Relaxed crystal structures

EuMn2Sb2 (P-3m1), relaxed in r2SCAN:
{"group": "P-3m1", "cell": {"a": 4.559, "c": 7.566}, "sites": [["Eu", "1a", 0, 0, 0], ["Mn", "2d", "1/3", "2/3", 0.38], ["Sb", "2d", "1/3", "2/3", 0.7397]]}

Mn2Ni2N (P4/mmm), relaxed in r2SCAN:
{"group": "P4/mmm", "cell": {"a": 3.828, "c": 3.807}, "sites": [["Mn", "1a", 0, 0, 0], ["Mn", "1c", 0.5, 0.5, 0], ["Ni", "2e", 0, 0.5, 0.5], ["N", "1d", 0.5, 0.5, 0.5]]}

Mn2Ni2Ga (R-3m), relaxed in r2SCAN:
{"group": "R-3m", "cell": {"a": 4.085, "c": 12.9}, "sites": [["Ga", "3a", 0, 0, 0], ["Mn", "6c", 0, 0, 0.2047], ["Ni", "6c", 0, 0, 0.3984]]}

Mn2Ni2Ga (I4mm), relaxed in r2SCAN:
{"group": "I4mm", "cell": {"a": 2.999, "c": 14.191}, "sites": [["Ga", "2a", 0, 0, 0], ["Ni", "2a", 0, 0, 0.5877], ["Mn", "2a", 0, 0, 0.19], ["Ni", "2a", 0, 0, 0.7895], ["Mn", "2a", 0, 0, 0.3869]]}

Mn2Ni2Zn (I4mm), relaxed in r2SCAN:
{"group": "I4mm", "cell": {"a": 2.952, "c": 14.537}, "sites": [["Zn", "2a", 0, 0, 0], ["Ni", "2a", 0, 0, 0.5919], ["Mn", "2a", 0, 0, 0.1889], ["Ni", "2a", 0, 0, 0.7895], ["Mn", "2a", 0, 0, 0.387]]}

Mn2Ni2Cu (I4mm), relaxed in r2SCAN:
{"group": "I4mm", "cell": {"a": 2.919, "c": 14.258}, "sites": [["Cu", "2a", 0, 0, 0], ["Ni", "2a", 0, 0, 0.5954], ["Mn", "2a", 0, 0, 0.1914], ["Ni", "2a", 0, 0, 0.7957], ["Mn", "2a", 0, 0, 0.3978]]}

Mn2Ni2Zn (Imm2), relaxed in r2SCAN:
{"group": "Imm2", "cell": {"a": 3.051, "b": 2.877, "c": 14.388}, "sites": [["Zn", "2a", 0, 0, 0], ["Ni", "2a", 0, 0, 0.592], ["Mn", "2a", 0, 0, 0.1892], ["Ni", "2a", 0, 0, 0.7901], ["Mn", "2a", 0, 0, 0.3872]]}

Mn2NiCu2 (I4/mmm), relaxed in r2SCAN:
{"group": "I4/mmm", "cell": {"a": 2.975, "c": 14.179}, "sites": [["Ni", "2a", 0, 0, 0], ["Mn", "4e", 0, 0, 0.3984], ["Cu", "4e", 0, 0, 0.2036]]}

Mn2NiCu2 (C2/m), relaxed in r2SCAN:
{"group": "C2/m", "cell": {"a": 8.079, "b": 3.592, "c": 5.693, "beta": 132.33}, "sites": [["Mn", "4i", 0.4022, 0, 0.1936], ["Ni", "2a", 0, 0, 0], ["Cu", "4i", 0.201, 0, 0.5962]]}

Mn2NiHg2 (I4/mmm), relaxed in r2SCAN:
{"group": "I4/mmm", "cell": {"a": 3.001, "c": 18.747}, "sites": [["Ni", "2a", 0, 0, 0], ["Mn", "4e", 0, 0, 0.4225], ["Hg", "4e", 0, 0, 0.1849]]}

Mn2CoZn2 (I4/mmm), relaxed in r2SCAN:
{"group": "I4/mmm", "cell": {"a": 2.978, "c": 15.055}, "sites": [["Co", "2a", 0, 0, 0], ["Mn", "4e", 0, 0, 0.4085], ["Zn", "4e", 0, 0, 0.199]]}
